Relaxed surfaces of Ag2BeSnTe4 (I-4)

Miller indices refer to the conventional cell with roughly a = 6.3 Å, c = 12.1 Å. A slab's termination, or an adsorbate's site, needn't be the most stable one. Unless it was free, the lattice is the bulk crystal's, which may come from another functional.

A (101) slab (6 Ag, 3 Be, 3 Sn and 12 Te atoms), relaxed in r2SCAN with the first 11 atoms held:
24
Lattice="6.347 0 0 -3.1735 6.807 0 0 0 30.4874" pbc="T T F"
Te 1.73 6.11 12.057
Ag 3.173 3.848 12.815
Te 1.449 1.717 13.324
Ag 0 6.512 14.219
Te -1.73 4.502 15.109
Sn 0 2.368 15.623
Te 4.898 0.104 16.385
Be 3.173 5.032 17.026
Te 1.73 3.151 17.672
Ag 3.173 0.889 18.43
Te -1.725 5.565 18.939
Te 1.01 4.543 7.457
Ag 3.04 6.035 8.146
Ag 2.876 3.181 8.942
Te 1.545 0.707 9.507
Sn 0.062 5.307 9.975
Te 4.909 3.073 10.754
Be 0.022 1.158 11.419
Ag 0.144 3.716 19.956
Te 4.747 1.601 20.58
Sn 3.176 6.185 21.279
Be 2.83 1.918 21.929
Te 1.716 4.007 22.206
Te 1.771 0.22 23.172

A (101) slab (12 Ag, 6 Be, 6 Sn and 24 Te atoms), relaxed in r2SCAN with the first 22 atoms held:
48
Lattice="7.5104 0 0 -2.1466 11.5051 0 0 0 31.245" pbc="T T F"
Te -0.022 1.603 12.057
Te 2.66 7.356 12.057
Ag 4.828 1.25 12.815
Ag 0 7.003 12.815
Te 3.626 3.714 13.324
Te -1.202 9.466 13.324
Ag 1.073 3.001 14.219
Ag 3.755 8.754 14.219
Te -0.018 5.418 15.109
Te 2.664 11.171 15.109
Sn 4.828 4.752 15.623
Sn 0 10.504 15.623
Te 0.707 1.269 16.385
Te 3.388 7.022 16.385
Be 5.902 0.75 17.026
Be 1.073 6.502 17.026
Te 4.807 2.853 17.672
Te -0.022 8.606 17.672
Ag 2.147 2.501 18.43
Ag 4.828 8.253 18.43
Te 0.944 4.964 18.939
Te 3.626 10.717 18.939
Te 6.335 2.922 7.584
Te 1.696 8.226 7.555
Ag 6.731 0.45 8.319
Ag -0.424 7.507 9.016
Ag 4.229 1.995 9.127
Te 2.656 4.28 9.424
Te 5.366 9.772 9.554
Sn 2.63 9.132 9.89
Sn 0.053 3.528 9.989
Te 6.059 5.746 10.826
Te 1.272 11.466 10.765
Be 3.697 5.261 11.37
Be -1.07 11.026 11.384
Ag 5.968 4.101 19.885
Ag 1.128 9.748 19.879
Te 2.274 0.798 20.627
Te 4.756 6.592 20.658
Sn 7.029 0.475 21.13
Sn 2.093 5.916 21.265
Be 3.317 2.432 21.971
Be 5.75 8.246 21.958
Te 5.667 2.631 22.246
Te 0.597 8.076 22.296
Ag 2.495 9.976 22.272
Te 2.164 4.045 23.243
Te 4.978 10.094 23.232

A (112) slab (6 Ag, 3 Be, 3 Sn and 12 Te atoms), relaxed in r2SCAN with the first 8 atoms held:
24
Lattice="7.5104 0 0 0 8.976 0 0 0 22.7412" pbc="T T F"
Te 0.944 2.24 10.799
Te 4.811 4.687 11.125
Te 0.707 6.736 11.117
Te 4.807 8.777 11.131
Ag 2.147 0 11.943
Ag 5.902 2.244 11.943
Sn 2.147 4.488 11.943
Be 5.902 6.732 11.943
Te 3.67 6.778 7.154
Te 0.018 0.302 7.487
Te 3.432 2.312 7.459
Te 0.087 4.386 7.56
Sn 4.837 0.037 8.324
Ag 4.957 4.561 8.286
Ag 1.147 6.833 8.333
Be 1.126 2.356 8.367
Te 5.828 6.676 14.369
Te 5.4 1.945 14.73
Ag 6.84 4.19 14.722
Te 1.787 0.133 14.774
Te 2.051 4.237 14.767
Ag 3.165 6.794 14.812
Be 3.081 2.078 14.887
Sn 6.739 8.775 16.112

A (114) slab (10 Ag, 5 Be, 5 Sn and 20 Te atoms), relaxed in r2SCAN with the first 13 atoms held:
40
Lattice="8.976 0 0 4.488 10.8089 0 0 0 26.9059" pbc="T T F"
Sn 4.488 7.082 12.085
Ag 8.976 7.082 12.085
Te 4.289 9.866 12.201
Te 9.175 9.86 12.205
Te 2.248 2.602 13.106
Te 6.728 2.272 13.327
Ag 6.732 10.623 13.335
Be 11.22 10.623 13.335
Ag 4.488 3.355 14.585
Sn 8.976 3.355 14.585
Te 4.687 6.133 14.705
Te 8.777 6.139 14.701
Te 11.224 9.684 15.606
Te 8.786 5.549 7.72
Te 11.065 10.028 7.899
Te 6.813 9.276 8.326
Ag 10.533 7.473 8.596
Be 7.449 7.067 8.989
Te 9.123 3.213 9.311
Ag 4.325 9.882 9.42
Te 4.145 2.655 9.544
Sn 8.939 10.697 9.526
Ag 6.676 3.106 10.627
Be 2.155 3.541 10.753
Te 11.27 5.994 10.839
Te 6.716 5.967 10.927
Te 6.873 9.327 15.805
Be 6.758 6.846 15.886
Ag 11.19 6.845 16.047
Ag 4.611 10.468 16.735
Te 4.345 2.396 17.236
Te 9.197 2.369 17.266
Sn 9.048 10.378 17.255
Be 2.307 3.464 17.701
Ag 6.774 3.522 17.755
Te 6.476 6.171 18.191
Sn 4.019 7.794 18.227
Te 11.124 5.62 18.633
Ag 8.857 7.278 18.85
Te 9.838 9.638 19.716
